Relaxed structures: amorphous B53Al31Si16 oxynitride with 16% N

A learned potential made each cell by melting and quenching, and DFT then relaxed it at 0 K.

A cell of the glass, with its volume free (Al12B21N9O48Si6), relaxed in r2SCAN+rVV10:
96
Lattice="10.3782 0 0 0 10.3782 0 0 0 10.3782" pbc="T T T"
B 4.322 1.345 0.085
N 3.636 2.486 0.076
O 5.091 0.356 0.168
O 1.205 1.827 0.275
B 1.429 0.314 0.404
B 1.398 7.003 0.469
O 5.633 7.305 0.62
Al 4.341 4.045 0.816
O 2.886 7.074 0.919
O 7.708 1.205 1.045
B 8.698 2.07 1.01
B 6.677 7.889 1.226
Al 9.222 6.205 1.268
Al 6.225 0.491 1.547
O 5.866 4.001 1.531
N 0.745 6.381 1.597
N 8.036 7.607 1.558
O 1.086 10.342 1.66
O 6.533 9.158 1.949
O 2.984 4.654 2.113
O 8.353 4.941 2.076
O 9.492 2.241 2.173
Si 2.29 6.223 2.284
Al 0.794 1.524 2.422
B 7.894 8.698 2.445
O 2.294 2.419 2.574
Si 6.882 4.586 2.628
O 5.423 1.325 2.757
B 2.338 3.677 2.942
O 6.053 5.78 3.39
O 2.927 6.894 3.532
O 8.501 9.236 3.463
O 7.221 3.339 3.651
Al 8.783 2.516 3.925
O 1.608 4.187 3.999
O 4.025 8.916 4.029
O 0.257 1.802 4.178
Al 6.012 1.976 4.224
B 3.906 7.564 4.252
O 7.76 1.262 4.666
B 5.775 6.044 4.731
B 3.894 10.121 4.674
O 2.667 0.266 4.903
Si 0.783 3.141 4.961
O 4.815 3.064 5.005
O 1.011 8.122 5.013
Al 8.221 9.991 5.011
O 5.074 0.4 5.187
O 9.624 3.749 5.201
N 4.7 6.835 5.18
B 10.128 8.323 5.369
O 6.74 5.552 5.618
O 9.89 9.734 5.594
Al 1.374 9.763 5.622
O 9.137 7.416 5.701
O 7.062 9.278 6.062
O 1.536 2.807 6.311
B 5 2.905 6.318
Si 5.682 9.945 6.531
O 6.311 2.755 6.781
Al 9.486 4.637 6.781
O 0.588 5.565 6.894
B 6.801 5.959 6.916
O 4.481 8.99 6.912
O 2.881 4.98 6.975
B 1.894 5.949 6.983
Al 4.363 7.238 7.003
B 9.002 7.155 7.04
O 2.457 7.198 7.137
O 4.023 2.736 7.291
Si 2.589 3.448 7.405
O 1.643 9.685 7.358
N 8.23 5.944 7.462
O 5.986 0.608 7.733
O 5.809 6.436 7.667
B 6.533 1.853 7.809
O 9.257 3.412 8.027
O 9.707 7.852 7.962
O 0.141 0.948 8.247
B 1.174 0.117 8.415
Al 2.268 8.447 8.59
O 7.283 2.175 8.868
N 1.775 3.242 8.875
Al 0.066 2.484 9.03
B 8.275 5.615 8.965
O 3.885 7.784 9.032
B 8.12 3.274 9.079
B 10.088 7.196 9.147
O 7.533 4.522 9.332
N 1.038 7.448 9.599
N 1.899 10.105 9.602
N 9.206 6.261 9.781
B 2.266 2.547 9.972
O 4.19 5.293 10.033
O 9.104 2.787 10.25
Si 4.272 6.858 10.255

A cell of the glass, with its volume free (Al13B21N10O50Si7), relaxed in r2SCAN+rVV10:
101
Lattice="10.5443 0 0 0 10.5443 0 0 0 10.5443" pbc="T T T"
O 1.243 4.806 0.076
B 0.646 1.993 0.165
O 2.892 7.179 0.204
O 7.566 10.27 0.169
Al 9.285 10.347 0.203
N 1.873 2.545 0.643
O 9.439 4.15 0.567
N 10.332 6.523 0.571
O 5.387 9.508 0.821
N 10.253 1.198 0.94
B 10.481 5.065 0.879
B 6.469 10.449 0.851
O 3.574 0.429 1.14
O 7.234 2.918 1.118
O 6.439 5.654 1.235
B 9.628 7.402 1.342
O 9.652 8.897 1.255
B 3.252 6.652 1.45
O 6.178 0.893 1.758
Si 2.81 1.724 1.788
B 4.394 10.09 1.763
N 4.547 7.128 1.855
B 6.581 2.176 2.03
O 2.427 5.838 2.131
B 5.768 6.453 2.079
B 10.093 1.668 2.221
O 3.884 2.819 2.336
O 0.254 4.834 2.379
B 8.772 8.808 2.445
N 8.706 7.374 2.483
B 1.503 5.194 2.913
O 1.931 1.171 2.979
O 4.342 9.587 2.985
B 7.873 6.408 3.141
O 8.346 9.844 3.103
N 9.827 2.265 3.348
O 6.247 2.687 3.265
O 6.43 6.866 3.269
O 8.214 5.177 3.465
Al 9.565 4.064 3.58
Al 4.818 7.993 3.631
Si 4.722 3.007 3.714
O 1.72 4.86 4.175
O 4.55 4.436 4.36
O 3.446 7.101 4.39
Al 2.376 0.853 4.602
O 4.046 1.817 4.77
Al 3.226 5.416 4.892
Al 8.265 10.093 4.878
N 1.986 9.703 5.084
O 10.131 10.397 5.075
N 6.478 0.054 5.193
B 0.604 9.436 5.202
Al 10.054 1.806 5.274
O 8.289 1.415 5.432
O 9.624 3.76 5.35
O 4.907 8.721 5.365
O 0.219 8.116 5.532
B 6.939 1.344 5.623
O 1.337 1.837 5.594
Al 3.114 8.404 5.56
O 8.189 8.558 5.722
B 5.354 9.989 5.75
B 4.786 1.5 5.975
N 5.99 2.292 6.197
O 9.087 6.143 6.175
Si 9.384 7.714 6.326
Si 8.883 4.609 6.543
N 4.464 0.253 6.613
O 3.061 5.534 6.58
O 7.328 4.24 6.771
B 6.188 3.499 6.971
O 10.155 1.726 7.229
O 2.672 7.817 7.183
Al 1.475 1.632 7.366
B 2.454 6.371 7.407
O 2.818 2.701 7.657
O 5.237 3.887 7.894
O 9.679 4.206 7.914
O 9.673 7.943 7.914
O 2.168 0.152 8.143
Al 4.019 0.303 8.395
O 1.683 6.045 8.424
Si 9.686 2.678 8.45
Al 2.32 8.98 8.482
Si 4.018 3.102 8.658
B 10.243 8.791 8.792
O 9.771 9.984 9.147
O 4.588 1.69 9.247
O 3.943 9.186 9.194
O 8.345 2.514 9.342
O 0.433 2.31 9.377
O 0.947 8.389 9.377
O 7.195 4.867 9.765
O 5.763 6.852 9.814
O 3.381 4.046 9.866
Al 1.258 6.62 9.988
B 6.425 5.823 10.378
Al 4.625 8.025 10.435
Si 8.032 3.666 10.487
B 2.203 3.808 10.526

A cell of the glass, with its volume free (Al12B21N9O48Si6), relaxed in r2SCAN+rVV10:
96
Lattice="10.0571 0 0 0 10.0571 0 0 0 10.0571" pbc="T T T"
B 4.84 6.14 0.074
O 2.735 7.851 0.11
O 6.024 9.523 0.175
B 9.285 5.13 0.332
Al 3.63 3.327 0.446
O 9.832 3.905 0.447
O 9.741 1.631 0.494
O 0.652 7.109 0.943
N 4.711 1.866 1.039
O 8.845 9.403 0.956
B 1.877 7.647 1.126
B 9.908 2.8 1.19
O 4.931 6.592 1.4
N 8.766 5.84 1.491
B 5.712 9.215 1.545
B 3.81 0.822 1.634
O 2.554 3.926 1.645
O 2.477 1.047 1.675
B 9.638 6.893 1.846
N 4.388 9.594 2.025
O 6.969 3.924 2.071
O 6.724 8.678 2.28
Al 6.159 2.426 2.395
O 2.268 7.994 2.405
O 0.22 2.706 2.498
B 2.643 4.67 2.726
B 4.598 6.411 2.7
Al 8.411 9.622 2.71
Al 1.24 1.273 2.844
Si 7.848 5.073 2.805
O 7.409 1.212 2.94
O 9.504 7.711 2.925
B 3.604 8.702 2.947
O 4.061 5.211 3.192
O 0.128 10.048 3.193
O 6.929 6.215 3.491
N 4.496 7.599 3.576
Al 0.937 8.508 3.615
O 5.118 2.781 3.787
N 1.781 4.961 3.776
O 8.875 4.485 3.917
Al 6.681 7.865 3.947
O 2.778 9.512 3.929
Al 0.42 3.795 4.039
O 1.83 2.207 4.212
O 7.75 9.286 4.446
Al 7.588 1.016 4.773
Al 3.227 5.018 4.853
B 2.886 2.199 5.034
B 4.483 7.603 5.066
B 3.461 9.865 5.095
O 9.054 1.922 5.248
O 1.041 7.803 5.171
Si 5.294 2.88 5.395
O 3.451 1.073 5.546
O 5.939 7.563 5.624
O 6.251 1.618 5.73
N 3.468 3.357 5.748
N 4.274 8.931 5.685
O 3.677 6.502 5.779
O 0.546 3.599 5.994
O 5.999 4.247 6.014
B 9.318 2.963 6.068
B 0.341 8.129 6.258
B 5.497 8.73 6.389
O 0.01 9.449 6.513
O 8.42 3.512 6.91
Al 1.959 3.102 7.127
Si 7.178 4.516 7.113
B 3.121 6.673 7.08
O 0.007 7.137 7.149
O 7.662 6.06 7.171
O 1.321 1.541 7.421
O 6.037 9.178 7.504
O 2.885 7.868 7.601
O 2.799 5.47 7.655
Si 0.371 0.326 7.781
Si 8.85 6.69 8.088
O 9.02 0.856 8.422
O 5.599 2.064 8.471
O 6.739 4.117 8.622
B 3.293 4.726 8.719
O 2.701 3.437 8.758
B 6.644 2.783 8.914
Al 6.365 8.283 8.94
Si 2.62 8.837 8.89
O 1.096 9.383 8.855
O 3.648 10.038 8.935
N 8.182 7.981 8.994
O 9.396 5.595 9.113
O 5.367 6.929 9.168
Al 5.033 0.816 9.503
B 8.789 1.577 9.556
O 7.595 2.204 9.754
N 4.175 4.933 9.768
B 8.654 8.687 10.013

A cell of the glass, with its volume free (Al12B21N9O48Si6), relaxed in r2SCAN+rVV10:
96
Lattice="10.3212 0 0 0 10.3212 0 0 0 10.3212" pbc="T T T"
N 9.768 5.183 0.242
O 5.009 3.49 0.313
Si 1.407 8.746 0.35
N 7.855 3.475 0.522
O 2.816 7.984 0.656
O 3.762 5.489 0.776
B 7.591 0.368 0.854
B 4.832 4.733 0.898
B 8.786 4.352 1.049
O 1.649 3.134 1.292
O 4.208 10.275 1.26
O 8.256 7.192 1.377
B 7.68 8.482 1.522
N 8.428 9.707 1.528
O 6.785 1.232 1.562
O 5.939 5.071 1.735
B 0.064 5.328 1.672
Al 2.785 6.554 1.721
O 6.33 8.35 1.67
Al 6.573 3.106 1.798
O 0.811 9.274 1.756
O 10.283 1.385 1.875
O 1.153 5.98 1.957
Al 6.537 6.672 2.3
Si 9.897 10.175 2.286
Al 5.256 0.648 2.36
N 9.268 4.675 2.353
Si 1.193 2.208 2.585
O 5.118 2.489 2.713
O 2.305 1.188 3.228
O 3.257 6.917 3.35
O 3.35 3.938 3.469
O 7.578 3.439 3.57
B 8.722 4.331 3.641
B 4.547 3.384 3.663
O 0.734 3.178 3.762
O 9.802 10.232 3.883
O 5.465 0.046 3.968
O 6.593 6.791 3.986
B 2.947 0.684 4.338
Al 2.002 4.062 4.544
B 2.618 6.795 4.51
O 5.42 3.825 4.624
O 10.214 7.839 4.747
O 2.68 9.722 4.71
B 6.694 3.166 4.819
N 9.064 5.041 4.835
O 1.638 5.783 4.784
B 5.306 1.044 4.89
N 3.946 1.5 5.101
Si 9.549 9.234 5.132
N 6.49 1.777 5.412
Al 0.029 6.27 5.399
Al 6.969 7.684 5.37
O 7.953 9.065 5.362
O 2.881 7.564 5.611
B 3.248 8.882 5.631
B 8.023 5.07 5.771
O 7.236 3.955 5.987
O 2.325 3.47 6.118
B 7.37 1.09 6.33
O 8.688 1.379 6.519
Si 3.274 2.254 6.499
O 10.201 9.886 6.486
N 7.66 6.267 6.553
O 4.137 9.249 6.603
O 5.782 7.584 6.886
B 9.716 0.675 7.149
O 10.032 6.379 7.142
O 6.737 0.26 7.295
O 2.535 1.068 7.253
Al 6.038 3.636 7.32
B 6.34 6.318 7.261
B 8.77 6.591 7.543
B 4.796 8.461 7.513
O 4.422 2.883 7.57
O 5.731 5.302 7.825
O 10.266 1.058 8.331
Al 1.629 0.923 8.663
Si 6.528 0.949 8.741
N 6.807 2.637 8.665
O 8.98 3.822 8.721
O 8.282 6.961 8.749
O 4.662 8.481 8.829
O 4.963 0.767 9.245
O 0.961 3.701 9.349
Al 4.387 2.436 9.368
B 7.866 3.297 9.415
B 10.052 4.265 9.46
O 2.63 2.183 9.668
O 2.123 9.89 9.687
O 7.52 0.257 9.826
O 0.281 7.926 9.929
Al 3.942 9.474 10.106
Al 9.224 6.956 10.189
B 1.75 3.075 10.277

A cell of the glass, with its volume free (Al12B21N9O50Si7), relaxed in r2SCAN+rVV10:
99
Lattice="10.7107 0 0 0 10.7107 0 0 0 10.7107" pbc="T T T"
B 8.306 8.729 0.004
O 6.344 3.554 0.23
O 0.661 5.88 0.24
O 9.148 9.872 0.246
N 9.35 1.451 0.251
B 4.381 9.831 0.587
N 5.479 6.265 0.688
O 5.485 9.012 0.72
O 2.956 4.608 0.907
Si 3.639 1.679 0.969
O 7.799 7.995 1.044
N 8.573 4.024 1.184
B 7.169 3.852 1.311
O 4.368 0.274 1.359
O 2.116 1.744 1.436
Si 1.485 5.103 1.354
Si 6.218 7.756 1.416
Al 4.562 4.766 1.573
Al 9.481 0.385 1.782
O 4.504 2.833 1.879
N 0.406 3.811 2
N 6.398 4.011 2.548
Si 9.603 4.517 2.497
Si 1.079 2.307 2.557
O 1.872 6.181 2.59
O 10.655 1.192 2.742
O 9.935 6.031 2.842
B 5.521 2.8 2.863
O 8.439 10.291 2.854
O 6.018 7.632 2.964
O 4.183 5.589 3.171
B 3.019 6.368 3.25
B 7.22 4.525 3.653
O 8.53 4.135 3.786
N 5.66 1.974 3.93
O 1.926 2.7 3.855
O 3.315 7.428 4.099
B 8.428 9.79 4.092
Al 5.212 6.792 4.232
Al 0.158 6.35 4.303
O 6.715 5.495 4.513
B 5.298 0.907 4.579
O 1.004 7.825 4.554
O 9.542 9.301 4.758
O 7.262 9.706 4.782
B 2.252 8.15 4.856
O 1.189 5.128 5.017
B 2.362 2.499 5.137
N 4.909 10.579 5.345
O 9.516 6.302 5.475
O 5.607 7.765 5.62
O 2.325 1.265 5.658
B 2.305 4.962 5.748
O 2.607 9.087 5.722
Si 6.017 9.319 5.697
N 2.956 3.668 5.813
Al 7.907 5.73 5.828
B 9.917 9.631 6.008
Al 3.22 10.619 6.147
O 9.858 0.194 6.425
O 2.894 6.062 6.41
O 5.255 4.323 6.482
B 4.15 3.427 6.562
O 7.627 4.28 6.936
O 10.276 8.63 6.93
O 4.374 2.292 7.242
O 7.912 6.91 7.172
Al 9.733 6.86 7.177
B 6.29 4.135 7.331
O 9.633 2.229 7.423
N 6.457 9.449 7.381
B 9.617 0.914 7.56
O 10.014 5.246 7.838
B 2.684 6.371 7.761
O 3.503 10.552 7.922
Al 9.214 3.747 8.021
Al 6.963 7.891 8.208
B 0.278 8.59 8.221
B 6.275 10.504 8.152
O 3.066 7.586 8.251
O 2.053 5.423 8.504
Al 4.226 1.311 8.62
O 9.267 0.213 8.733
O 5.975 3.899 8.658
O 10.688 7.341 8.687
O 1.079 9.523 8.671
Al 2.795 9.173 8.845
O 5.978 0.773 8.89
O 5.712 6.839 8.895
Al 0.5 5.501 9.253
O 8.116 3.298 9.425
O 7.989 8.47 9.452
B 6.792 3.55 9.656
O 10.453 3.749 9.658
B 9.267 0.344 10.077
O 3.79 1.978 10.126
B 5.487 6.496 10.086
O 3.425 9.556 10.409
Si 9.374 3.109 10.656

A cell of the glass, with its volume free (Al13B21N10O48Si6), relaxed in r2SCAN+rVV10:
98
Lattice="10.2619 0 0 0 10.2619 0 0 0 10.2619" pbc="T T T"
Al 0.327 7.077 0.043
O 7.645 2.035 0.219
Al 4.876 4.144 0.339
B 5.131 7.019 0.255
O 8.86 6.609 0.392
O 8.994 3.943 0.486
Al 7.614 0.243 0.694
O 1.608 4.203 0.909
B 8.235 2.96 1.109
O 9.416 0.046 1.194
O 6.307 4.596 1.27
N 5.821 7.026 1.493
O 6.383 9.847 1.627
O 1.777 1.172 1.707
Al 2.383 2.73 1.741
O 0.863 6.805 1.73
O 4.156 3.162 1.757
B 6.495 5.796 1.891
Al 0.497 0.32 2.425
O 8.236 2.713 2.424
Si 5.946 8.513 2.396
Al 1.61 5.238 2.46
O 3.258 5.71 2.742
B 5.073 3.26 2.921
O 7.409 5.795 2.904
O 6.022 2.289 3.038
B 0.892 7.457 2.978
O 4.579 8.845 3.213
N 1.065 8.867 3.169
O 1.625 3.532 3.256
B 7.339 2.259 3.406
O 7.204 8.149 3.424
B 7.802 6.901 3.587
N 10.163 1.453 3.783
B 3.811 5.153 3.841
N 4.881 4.251 3.885
N 0.94 6.337 3.997
O 9.644 4.429 4.109
B 2.039 9.132 4.132
Si 0.317 3.046 4.157
B 9.836 5.798 4.298
B 9.083 0.878 4.542
N 8.85 6.822 4.534
O 2.3 0.202 4.569
N 7.845 1.659 4.621
B 4.429 8.505 4.574
O 2.825 8.194 4.824
O 5.029 7.252 4.893
O 9.175 9.912 5.132
O 3.356 5.343 5.208
Al 2.153 6.602 5.42
O 4.793 9.555 5.49
Al 8.634 8.346 5.557
Al 5.124 4.433 5.731
B 2.267 0.464 5.823
O 0.737 2.939 5.784
B 6.014 7.118 5.789
O 6.024 2.994 5.929
B 5.985 9.557 6.14
Si 7.074 1.856 6.152
O 6.242 5.861 6.284
N 6.76 8.288 6.275
O 6.508 0.414 6.665
O 10.051 4.909 6.692
B 0.5 3.743 6.832
N 2.173 0.651 7.108
N 1.461 6.583 7.194
O 8.894 7.85 7.272
O 8.007 2.294 7.43
O 4.772 4.548 7.539
B 7.558 7.848 7.545
O 4.169 2.248 7.611
B 0.283 5.862 7.551
O 1.081 3.421 8.104
O 3.306 7.894 8.071
Si 3.51 0.927 8.225
Al 6.046 5.695 8.186
B 2.288 7.013 8.295
Al 1.202 1.61 8.42
B 4.461 3.405 8.361
O 6.846 7.232 8.492
O 4.44 9.91 8.522
O 7.546 4.712 8.811
Al 7.291 2.859 8.876
O 10.143 5.628 8.919
B 4.1 8.645 8.926
O 10.051 0.946 8.997
O 5.602 3.099 9.297
O 3.476 3.875 9.405
O 2.576 1.361 9.463
Al 1.889 4.563 9.471
O 8.061 9.656 9.507
O 2.04 6.418 9.555
O 5.037 5.864 9.747
O 0.426 8.675 9.704
Si 8.704 5.266 9.83
Si 9.64 9.88 9.781
O 4.558 8.2 10.111
